Relaxed crystal structures

Ca3ScAlSb4 (P-4m2), relaxed in r2SCAN:
{"group": "P-4m2", "cell": {"a": 4.378, "c": 16.478}, "sites": [["Ca", "1a", 0, 0, 0], ["Ca", "2g", 0, 0.5, 0.1936], ["Sc", "1d", 0, 0, 0.5], ["Al", "1c", 0.5, 0.5, 0.5], ["Sb", "2g", 0, 0.5, 0.3936], ["Sb", "2g", 0, 0.5, 0.8611]]}

Ca3ScAlSb4 (C2/m), relaxed in r2SCAN:
{"group": "C2/m", "cell": {"a": 20.467, "b": 4.466, "c": 11.386, "beta": 94.95}, "sites": [["Ca", "2a", 0, 0, 0], ["Ca", "2d", 0, 0.5, 0.5], ["Ca", "4i", 0.8759, 0.5, 0.2361], ["Ca", "4i", 0.1875, 0.5, 0.4536], ["Sc", "4i", 0.2024, 0.5, 0.1098], ["Al", "4i", 0.0939, 0, 0.3126], ["Sb", "4i", 0.0369, 0.5, 0.2141], ["Sb", "4i", 0.2248, 0, 0.2838], ["Sb", "4i", 0.1045, 0, 0.5561], ["Sb", "4i", 0.1582, 0, 0.9519]]}

Ca3ScAlSb4 (P21), relaxed in r2SCAN:
{"group": "P2_1", "cell": {"a": 8.778, "b": 7.701, "c": 8.322, "beta": 106.12}, "sites": [["Ca", "2a", 0.9729, 0.025, 0.9485], ["Ca", "2a", 0.5137, 0.0046, 0.9696], ["Ca", "2a", 0.6107, 0.1718, 0.4233], ["Sc", "2a", 0.1068, 0.1768, 0.4051], ["Al", "2a", 0.2957, 0.8707, 0.2022], ["Sb", "2a", 0.2824, 0.2251, 0.1631], ["Sb", "2a", 0.2077, 0.7619, 0.8616], ["Sb", "2a", 0.0593, 0.8082, 0.342], ["Sb", "2a", 0.5958, 0.7711, 0.3224]]}

Ca3ScAlSb4 (C2/m), relaxed in r2SCAN:
{"group": "C2/m", "cell": {"a": 17.281, "b": 4.435, "c": 13.635, "beta": 88.89}, "sites": [["Ca", "2a", 0, 0, 0], ["Ca", "2c", 0, 0, 0.5], ["Ca", "4i", 0.2142, 0, 0.3976], ["Ca", "4i", 0.8934, 0.5, 0.2471], ["Sc", "4i", 0.201, 0, 0.1027], ["Al", "4i", 0.1032, 0.5, 0.3133], ["Sb", "4i", 0.0364, 0, 0.2391], ["Sb", "4i", 0.2517, 0.5, 0.2383], ["Sb", "4i", 0.1234, 0.5, 0.5121], ["Sb", "4i", 0.1381, 0.5, 0.9819]]}

Ca3ScAlSb4 (Pnma), relaxed in r2SCAN:
{"group": "Pnma", "cell": {"a": 13.636, "b": 4.426, "c": 17.283}, "sites": [["Ca", "4c", 0.4004, 0.25, 0.9632], ["Ca", "4c", 0.2519, 0.25, 0.1423], ["Ca", "4c", 0.4886, 0.25, 0.7397], ["Sc", "4c", 0.1045, 0.25, 0.9511], ["Al", "4c", 0.311, 0.75, 0.852], ["Sb", "4c", 0.2343, 0.25, 0.7848], ["Sb", "4c", 0.2416, 0.75, 0.001], ["Sb", "4c", 0.5097, 0.75, 0.868], ["Sb", "4c", 0.9787, 0.75, 0.8924]]}

Ca3ScAlSb4 (Pbam), relaxed in r2SCAN:
{"group": "Pbam", "cell": {"a": 6.468, "b": 12.733, "c": 12.858}, "sites": [["Ca", "4g", 0.6948, 0.1419, 0], ["Ca", "8i", 0.2939, 0.1357, 0.2674], ["Sc", "4h", 0.7808, 0.1174, 0.5], ["Al", "4e", 0, 0, 0.1385], ["Sb", "4g", 0.2158, 0.1143, 0], ["Sb", "8i", 0.7726, 0.1209, 0.258], ["Sb", "4h", 0.2543, 0.1279, 0.5]]}

Ca3ScAlSb4 (C2), relaxed in r2SCAN:
{"group": "C2", "cell": {"a": 14.04, "b": 11.007, "c": 7.263, "beta": 88.23}, "sites": [["Ca", "4c", 0.1181, 0.117, 0.2512], ["Ca", "4c", 0.8753, 0.8606, 0.2014], ["Ca", "2a", 0, 0.3965, 0], ["Ca", "2b", 0, 0.5945, 0.5], ["Al", "4c", 0.2994, 0.1163, 0.8468], ["Sc", "4c", 0.7079, 0.8565, 0.6606], ["Sb", "4c", 0.1095, 0.1486, 0.7875], ["Sb", "4c", 0.9006, 0.8191, 0.7292], ["Sb", "4c", 0.3429, 0.0833, 0.1976], ["Sb", "4c", 0.6494, 0.9027, 0.3036]]}

Ca3ScAlSb4 (Cmc21), relaxed in r2SCAN:
{"group": "Cmc2_1", "cell": {"a": 4.419, "b": 17.417, "c": 13.488}, "sites": [["Ca", "4a", 0, 1.0099, 0.495], ["Ca", "4a", 0, 0.225, 0.3984], ["Ca", "4a", 0, 0.3963, 0.249], ["Sc", "4a", 0, 0.1842, 0.1052], ["Al", "4a", 0, 0.6092, 0.3156], ["Sb", "4a", 0, 0.0385, 0.2413], ["Sb", "4a", 0, 0.7526, 0.2292], ["Sb", "4a", 0, 0.6404, 0.5155], ["Sb", "4a", 0, 0.6163, 0.9858]]}

Ca3ScAlSb4 (P-43n), relaxed in r2SCAN:
{"group": "P-43n", "cell": {"a": 12.83}, "sites": [["Ca", "24i", 0.1366, 0.1034, 0.3599], ["Sc", "8e", 0.3622, 0.3622, 0.3622], ["Al", "2a", 0, 0, 0], ["Al", "6c", 0.25, 0.5, 0], ["Sb", "8e", 0.1157, 0.1157, 0.1157], ["Sb", "24i", 0.1306, 0.3606, 0.3817]]}

Ca3ScAlSb4 (R3c), no spin, relaxed in r2SCAN:
{"group": "R3c", "cell": {"a": 18.278, "c": 21.992}, "sites": [["Sc", "6a", 0, 0, 0.362], ["Ca", "18b", 0.8125, 0.9038, 0.5505], ["Ca", "18b", 0.9362, 0.8409, 0.2031], ["Ca", "18b", 0.6617, 0.5628, 0.2058], ["Sc", "18b", 0.7451, 0.7593, 0.3915], ["Ca", "18b", 0.6467, 0.8363, 0.2101], ["Al", "6a", 0, 0, -0.0025], ["Al", "18b", 0.7512, 0.7496, 0.2517], ["Sb", "6a", 0, 0, 0.1175], ["Sb", "18b", 0.1556, 0.0883, 0.9543], ["Sb", "18b", 0.8367, 0.906, 0.2945], ["Sb", "18b", 0.5991, 0.6697, 0.2985], ["Sb", "18b", 0.7338, 0.7451, 0.1314], ["Sb", "18b", 0.8313, 0.672, 0.2915]]}

Ca3ScAlSb4 (P41), relaxed in r2SCAN:
{"group": "P4_1", "cell": {"a": 8.976, "c": 13.117}, "sites": [["Sc", "4a", 0.2419, -0.0023, 0.138], ["Ca", "4a", 0.7697, 0.9941, 0.1492], ["Ca", "4a", 0.4968, 0.2659, 0.8466], ["Ca", "4a", 0.4946, 0.7271, 0.8383], ["Al", "4a", 0.5053, -0.011, -0.0114], ["Sb", "4a", 0.4987, 0.2292, 0.1018], ["Sb", "4a", 0.4978, 0.7599, 0.1103], ["Sb", "4a", 0.2433, -0.0142, 0.891], ["Sb", "4a", 0.7475, 0.9839, 0.8651]]}

Ca3ScAlSb4 (Cc), relaxed in r2SCAN:
{"group": "Cc", "cell": {"a": 18.195, "b": 18.109, "c": 12.842, "beta": 90.29}, "sites": [["Al", "4a", 0, 0.745, 0], ["Al", "4a", 0.1229, 0.8743, 0.4932], ["Al", "4a", 0.873, 0.6245, 0.4853], ["Al", "4a", 0.2501, 0.4979, 0.246], ["Sc", "4a", 0.0001, 0.6081, 0.1321], ["Sc", "4a", 0.2659, 0.8801, 0.6196], ["Sc", "4a", 0.8822, 0.7646, 0.3557], ["Sc", "4a", 0.247, 0.6317, 0.0988], ["Ca", "4a", 0.8626, 0.7484, 0.8497], ["Ca", "4a", 0.139, 0.7467, 0.8563], ["Ca", "4a", 0.0006, 0.8919, 0.1351], ["Ca", "4a", 0.1196, 0.7355, 0.356], ["Ca", "4a", 0.9873, 0.8674, 0.639], ["Ca", "4a", 0.1306, 0.0214, 0.3644], ["Ca", "4a", 0.0151, 0.6318, 0.6321], ["Ca", "4a", 0.7313, 0.6267, 0.6279], ["Ca", "4a", 0.8706, 0.4834, 0.3521], ["Ca", "4a", 0.2581, 0.3615, 0.0938], ["Ca", "4a", 0.3882, 0.5059, 0.3876], ["Ca", "4a", 0.1131, 0.5016, 0.3886], ["Sb", "4a", 0.1208, 0.7361, 0.1139], ["Sb", "4a", -0.0006, 0.6275, 0.8811], ["Sb", "4a", 0.0007, 0.8644, 0.8842], ["Sb", "4a", 0.8828, 0.7371, 0.1258], ["Sb", "4a", 0.2413, 0.874, 0.3773], ["Sb", "4a", 0.1294, 0.9884, 0.6194], ["Sb", "4a", 0.0011, 0.8739, 0.3784], ["Sb", "4a", 0.1354, 0.7579, 0.6132], ["Sb", "4a", 0.7634, 0.6335, 0.3526], ["Sb", "4a", 0.8775, 0.5029, 0.6081], ["Sb", "4a", 0.9897, 0.625, 0.3639], ["Sb", "4a", 0.8641, 0.7473, 0.5984], ["Sb", "4a", 0.2484, 0.6226, 0.3482], ["Sb", "4a", 0.2602, 0.3769, 0.3662], ["Sb", "4a", 0.1281, 0.5037, 0.1301], ["Sb", "4a", 0.3658, 0.5066, 0.127]]}

Ca3ScAlSb4 (R3c), relaxed in r2SCAN:
{"group": "R3c", "cell": {"a": 18.148, "c": 22.208}, "sites": [["Sc", "6a", 0, 0, 0.362], ["Ca", "18b", 0.8126, 0.9066, 0.5515], ["Ca", "18b", 0.9344, 0.8386, 0.2028], ["Ca", "18b", 0.6634, 0.5625, 0.2083], ["Ca", "18b", 0.751, 0.7566, 0.3942], ["Sc", "18b", 0.6524, 0.8419, 0.2122], ["Al", "6a", 0, 0, 0.006], ["Al", "18b", 0.7511, 0.7484, 0.2548], ["Sb", "6a", 0, 0, 0.1228], ["Sb", "18b", 0.1605, 0.08, 0.968], ["Sb", "18b", 0.8351, 0.9099, 0.2912], ["Sb", "18b", 0.5924, 0.6623, 0.2963], ["Sb", "18b", 0.7466, 0.7467, 0.135], ["Sb", "18b", 0.8319, 0.6751, 0.2964]]}

Ca3ScAlSb4 (R3c), no spin, relaxed in r2SCAN:
{"group": "R3c", "cell": {"a": 18.157, "c": 22.246}, "sites": [["Sc", "6a", 0, 0, 0.362], ["Ca", "18b", 0.81, 0.902, 0.5417], ["Sc", "18b", 0.9299, 0.8371, 0.1956], ["Ca", "18b", 0.67, 0.5672, 0.2], ["Ca", "18b", 0.7493, 0.7538, 0.3887], ["Ca", "18b", 0.6514, 0.8426, 0.2017], ["Al", "6a", 0, 0, 0.002], ["Al", "18b", 0.753, 0.7577, 0.249], ["Sb", "6a", 0, 0, 0.1237], ["Sb", "18b", 0.1526, 0.0749, 0.9545], ["Sb", "18b", 0.8495, 0.921, 0.2785], ["Sb", "18b", 0.5933, 0.6765, 0.2902], ["Sb", "18b", 0.7516, 0.7546, 0.1312], ["Sb", "18b", 0.8365, 0.6837, 0.2875]]}

Ca3ScAlSb4 (P1), relaxed in r2SCAN:
{"group": "P1", "cell": {"a": 12.838, "b": 12.818, "c": 12.861, "alpha": 90.4, "beta": 90.44, "gamma": 89.89}, "sites": [["Al", "1a", 0, 0, 0], ["Al", "1a", 0.4941, 0.5144, 0.4955], ["Al", "1a", 0.0041, 0.2578, 0.494], ["Al", "1a", -0.006, 0.7559, 0.4961], ["Al", "1a", 0.5073, 0.014, 0.2455], ["Al", "1a", 0.4992, 0.0118, 0.7488], ["Al", "1a", 0.246, 0.5031, -0.0059], ["Al", "1a", 0.7526, 0.5046, -0.0063], ["Sc", "1a", 0.3613, 0.3755, 0.3544], ["Sc", "1a", 0.8707, 0.9049, 0.3578], ["Sc", "1a", 0.1364, 0.4056, 0.6243], ["Sc", "1a", 0.6264, 0.8731, 0.6016], ["Sc", "1a", 0.1043, 0.6444, 0.8641], ["Sc", "1a", 0.642, 0.1374, 0.8893], ["Sc", "1a", 0.893, 0.6452, 0.1244], ["Sc", "1a", 0.3623, 0.1375, 0.1017], ["Ca", "1a", 0.8615, 0.8663, 0.8484], ["Ca", "1a", 0.1419, 0.1481, 0.8591], ["Ca", "1a", 0.1431, 0.8647, 0.1393], ["Ca", "1a", 0.8597, 0.1505, 0.1365], ["Ca", "1a", 0.6362, 0.652, 0.3537], ["Ca", "1a", 0.6417, 0.3718, 0.6331], ["Ca", "1a", 0.3523, 0.6517, 0.6347], ["Ca", "1a", 0.1365, 0.1131, 0.3545], ["Ca", "1a", 0.8733, 0.1149, 0.6397], ["Ca", "1a", 0.8563, 0.4088, 0.366], ["Ca", "1a", 0.1336, 0.9076, 0.6345], ["Ca", "1a", 0.8543, 0.6151, 0.6329], ["Ca", "1a", 0.1345, 0.6158, 0.3555], ["Ca", "1a", 0.643, 0.8774, 0.095], ["Ca", "1a", 0.6375, 0.1527, 0.3969], ["Ca", "1a", 0.3663, 0.8702, 0.3861], ["Ca", "1a", 0.3597, 0.8767, 0.8916], ["Ca", "1a", 0.3713, 0.1499, 0.5918], ["Ca", "1a", 0.1039, 0.3657, 0.1333], ["Ca", "1a", 0.3977, 0.6434, 0.1296], ["Ca", "1a", 0.3954, 0.3771, 0.8477], ["Ca", "1a", 0.8979, 0.3629, 0.8637], ["Ca", "1a", 0.6005, 0.6406, 0.8566], ["Ca", "1a", 0.6031, 0.3775, 0.1355], ["Sb", "1a", 0.1295, 0.1223, 0.109], ["Sb", "1a", 0.1137, 0.877, 0.8771], ["Sb", "1a", 0.8734, 0.1195, 0.8858], ["Sb", "1a", 0.8869, 0.8801, 0.1272], ["Sb", "1a", 0.6118, 0.6404, 0.6123], ["Sb", "1a", 0.6088, 0.3926, 0.3789], ["Sb", "1a", 0.376, 0.6229, 0.37], ["Sb", "1a", 0.3678, 0.3936, 0.6023], ["Sb", "1a", 0.1293, 0.3744, 0.3803], ["Sb", "1a", 0.8908, 0.3752, 0.6171], ["Sb", "1a", 0.8812, 0.1356, 0.3789], ["Sb", "1a", 0.1293, 0.1541, 0.6169], ["Sb", "1a", 0.8805, 0.6545, 0.3564], ["Sb", "1a", 0.1076, 0.6376, 0.6282], ["Sb", "1a", 0.1158, 0.8734, 0.3833], ["Sb", "1a", 0.8605, 0.8727, 0.6005], ["Sb", "1a", 0.3805, 0.1427, 0.3457], ["Sb", "1a", 0.6338, 0.9, 0.3695], ["Sb", "1a", 0.3859, 0.8932, 0.133], ["Sb", "1a", 0.6124, 0.1323, 0.1167], ["Sb", "1a", 0.3828, 0.8955, 0.6266], ["Sb", "1a", 0.6277, 0.1236, 0.6406], ["Sb", "1a", 0.3914, 0.1338, 0.8741], ["Sb", "1a", 0.6211, 0.8873, 0.8517], ["Sb", "1a", 0.3568, 0.3747, 0.1196], ["Sb", "1a", 0.3545, 0.6315, 0.8792], ["Sb", "1a", 0.1373, 0.3973, 0.8552], ["Sb", "1a", 0.1218, 0.6229, 0.1069], ["Sb", "1a", 0.6394, 0.3728, 0.8778], ["Sb", "1a", 0.6437, 0.6336, 0.1089], ["Sb", "1a", 0.8659, 0.3979, 0.124], ["Sb", "1a", 0.8759, 0.6242, 0.8808]]}

Ca3YAlSb4 (Pnma), no spin, relaxed in r2SCAN:
{"group": "Pnma", "cell": {"a": 13.834, "b": 4.484, "c": 17.465}, "sites": [["Ca", "4c", 0.4045, 0.25, 0.9631], ["Ca", "4c", 0.2542, 0.25, 0.1436], ["Ca", "4c", 0.4864, 0.25, 0.7426], ["Y", "4c", 0.1076, 0.25, 0.9484], ["Al", "4c", 0.3123, 0.75, 0.8533], ["Sb", "4c", 0.237, 0.25, 0.7852], ["Sb", "4c", 0.2508, 0.75, 0.003], ["Sb", "4c", 0.5089, 0.75, 0.8684], ["Sb", "4c", 0.9732, 0.75, 0.886]]}

Ca3YAlSb4 (P1), no spin, relaxed in r2SCAN:
{"group": "P1", "cell": {"a": 12.984, "b": 12.982, "c": 13.001, "alpha": 90.21, "beta": 90.2, "gamma": 89.94}, "sites": [["Al", "1a", 0, 0, 0], ["Al", "1a", 0.4984, 0.5087, 0.4987], ["Al", "1a", -0.0007, 0.2518, 0.4956], ["Al", "1a", -0.0015, 0.7516, 0.4998], ["Al", "1a", 0.5045, 0.0049, 0.2492], ["Al", "1a", 0.4955, 0.0049, 0.749], ["Al", "1a", 0.2497, 0.5006, -0.0015], ["Al", "1a", 0.7493, 0.5001, -0.0046], ["Y", "1a", 0.3603, 0.3682, 0.3583], ["Y", "1a", 0.8699, 0.9001, 0.3591], ["Y", "1a", 0.1374, 0.3984, 0.6279], ["Y", "1a", 0.6288, 0.8661, 0.6038], ["Y", "1a", 0.1045, 0.643, 0.8668], ["Y", "1a", 0.6402, 0.1342, 0.8921], ["Y", "1a", 0.8927, 0.6416, 0.1286], ["Y", "1a", 0.3606, 0.1335, 0.1032], ["Ca", "1a", 0.8595, 0.8635, 0.8548], ["Ca", "1a", 0.1389, 0.1443, 0.8586], ["Ca", "1a", 0.1418, 0.8629, 0.1404], ["Ca", "1a", 0.86, 0.1474, 0.1376], ["Ca", "1a", 0.6378, 0.6439, 0.3552], ["Ca", "1a", 0.6412, 0.3647, 0.6358], ["Ca", "1a", 0.3571, 0.6462, 0.6381], ["Ca", "1a", 0.1338, 0.108, 0.3572], ["Ca", "1a", 0.8701, 0.1093, 0.6411], ["Ca", "1a", 0.8565, 0.4023, 0.3672], ["Ca", "1a", 0.1325, 0.9042, 0.6367], ["Ca", "1a", 0.8569, 0.6078, 0.6321], ["Ca", "1a", 0.1375, 0.6099, 0.3612], ["Ca", "1a", 0.6402, 0.8714, 0.0982], ["Ca", "1a", 0.6337, 0.147, 0.3971], ["Ca", "1a", 0.3648, 0.8637, 0.3907], ["Ca", "1a", 0.3585, 0.8708, 0.8946], ["Ca", "1a", 0.368, 0.1446, 0.5979], ["Ca", "1a", 0.102, 0.3629, 0.1316], ["Ca", "1a", 0.3978, 0.6389, 0.1352], ["Ca", "1a", 0.3957, 0.3732, 0.8529], ["Ca", "1a", 0.8971, 0.361, 0.8655], ["Ca", "1a", 0.6012, 0.6367, 0.8589], ["Ca", "1a", 0.6042, 0.3727, 0.139], ["Sb", "1a", 0.1221, 0.12, 0.1124], ["Sb", "1a", 0.1141, 0.8813, 0.879], ["Sb", "1a", 0.8781, 0.1181, 0.8856], ["Sb", "1a", 0.8839, 0.8823, 0.1213], ["Sb", "1a", 0.6151, 0.6277, 0.6156], ["Sb", "1a", 0.6117, 0.3872, 0.3817], ["Sb", "1a", 0.3792, 0.619, 0.3765], ["Sb", "1a", 0.3762, 0.3881, 0.6096], ["Sb", "1a", 0.1207, 0.368, 0.3781], ["Sb", "1a", 0.8873, 0.3679, 0.6197], ["Sb", "1a", 0.8776, 0.1368, 0.3801], ["Sb", "1a", 0.1252, 0.1468, 0.6161], ["Sb", "1a", 0.8824, 0.6458, 0.3682], ["Sb", "1a", 0.1125, 0.6373, 0.6258], ["Sb", "1a", 0.1184, 0.8677, 0.3845], ["Sb", "1a", 0.8693, 0.867, 0.6085], ["Sb", "1a", 0.3785, 0.128, 0.3543], ["Sb", "1a", 0.6279, 0.8906, 0.3659], ["Sb", "1a", 0.385, 0.8852, 0.1359], ["Sb", "1a", 0.6138, 0.127, 0.1283], ["Sb", "1a", 0.3786, 0.8893, 0.6311], ["Sb", "1a", 0.6242, 0.1183, 0.6398], ["Sb", "1a", 0.386, 0.1288, 0.8673], ["Sb", "1a", 0.6172, 0.8826, 0.8566], ["Sb", "1a", 0.3596, 0.3754, 0.118], ["Sb", "1a", 0.358, 0.6268, 0.8826], ["Sb", "1a", 0.1376, 0.391, 0.8673], ["Sb", "1a", 0.1302, 0.6196, 0.115], ["Sb", "1a", 0.6378, 0.3745, 0.8798], ["Sb", "1a", 0.6409, 0.6279, 0.1114], ["Sb", "1a", 0.8634, 0.3921, 0.1239], ["Sb", "1a", 0.8679, 0.62, 0.8788]]}

Ca3ScAlSb4 (Pnma), relaxed in r2SCAN+rVV10:
{"group": "Pnma", "cell": {"a": 13.539, "b": 4.415, "c": 17.198}, "sites": [["Ca", "4c", 0.4006, 0.25, 0.9632], ["Ca", "4c", 0.2525, 0.25, 0.1428], ["Ca", "4c", 0.487, 0.25, 0.7395], ["Sc", "4c", 0.105, 0.25, 0.9506], ["Al", "4c", 0.31, 0.75, 0.8522], ["Sb", "4c", 0.2325, 0.25, 0.7849], ["Sb", "4c", 0.2417, 0.75, 0.002], ["Sb", "4c", 0.5098, 0.75, 0.8676], ["Sb", "4c", 0.9787, 0.75, 0.8922]]}

Ca3ScAlSb4 (R3c), relaxed in r2SCAN+rVV10:
{"group": "R3c", "cell": {"a": 18.077, "c": 22.151}, "sites": [["Sc", "6a", 0, 0, 0.362], ["Ca", "18b", 0.8101, 0.9021, 0.5413], ["Sc", "18b", 0.9298, 0.8369, 0.1954], ["Ca", "18b", 0.67, 0.5675, 0.1999], ["Ca", "18b", 0.7495, 0.754, 0.3882], ["Ca", "18b", 0.6517, 0.8427, 0.2014], ["Al", "6a", 0, 0, 0.0018], ["Al", "18b", 0.7528, 0.7575, 0.2487], ["Sb", "6a", 0, 0, 0.1236], ["Sb", "18b", 0.153, 0.075, 0.9543], ["Sb", "18b", 0.8493, 0.9211, 0.2785], ["Sb", "18b", 0.593, 0.6762, 0.2899], ["Sb", "18b", 0.7516, 0.7546, 0.1306], ["Sb", "18b", 0.8367, 0.6836, 0.2873]]}

Ca3ScAlSb4 (Pnnm), relaxed in r2SCAN:
{"group": "Pnnm", "cell": {"a": 17.443, "b": 13.504, "c": 4.426}, "sites": [["Ca", "2a", 0, 0, 0], ["Ca", "2c", 0, 0.5, 0], ["Ca", "4g", 0.218, 0.4032, 0], ["Ca", "4g", 0.3934, 0.2526, 0], ["Sc", "4g", 0.189, 0.1097, 0], ["Al", "4g", 0.6064, 0.1818, 0], ["Sb", "4g", 0.0373, 0.2444, 0], ["Sb", "4g", 0.7519, 0.2636, 0], ["Sb", "4g", 0.6318, 0.9813, 0], ["Sb", "4g", 0.6245, 0.5101, 0]]}

Ca3ScAlSb4 (Pnma), relaxed in r2SCAN:
{"group": "Pnma", "cell": {"a": 15.918, "b": 4.374, "c": 15.111}, "sites": [["Ca", "4c", 0.0428, 0.25, 0.1119], ["Ca", "4c", 0.0598, 0.25, 0.3956], ["Ca", "4c", 0.2041, 0.25, 0.8766], ["Sc", "4c", 0.2401, 0.25, 0.6051], ["Al", "4c", 0.3737, 0.25, 0.2], ["Sb", "4c", 0.0328, 0.25, 0.7427], ["Sb", "4c", 0.2114, 0.25, 0.2403], ["Sb", "4c", 0.3641, 0.25, 0.0208], ["Sb", "4c", 0.3763, 0.25, 0.4941]]}

Ca3YAlSb4 (Pnma), no spin, relaxed in r2SCAN:
{"group": "Pnma", "cell": {"a": 16.06, "b": 4.467, "c": 15.213}, "sites": [["Ca", "4c", 0.0448, 0.25, 0.1122], ["Ca", "4c", 0.0598, 0.25, 0.3967], ["Ca", "4c", 0.2025, 0.25, 0.8809], ["Y", "4c", 0.2382, 0.25, 0.6083], ["Al", "4c", 0.376, 0.25, 0.2034], ["Sb", "4c", 0.0328, 0.25, 0.7428], ["Sb", "4c", 0.2138, 0.25, 0.2482], ["Sb", "4c", 0.3695, 0.25, 0.0209], ["Sb", "4c", 0.3806, 0.25, 0.4925]]}
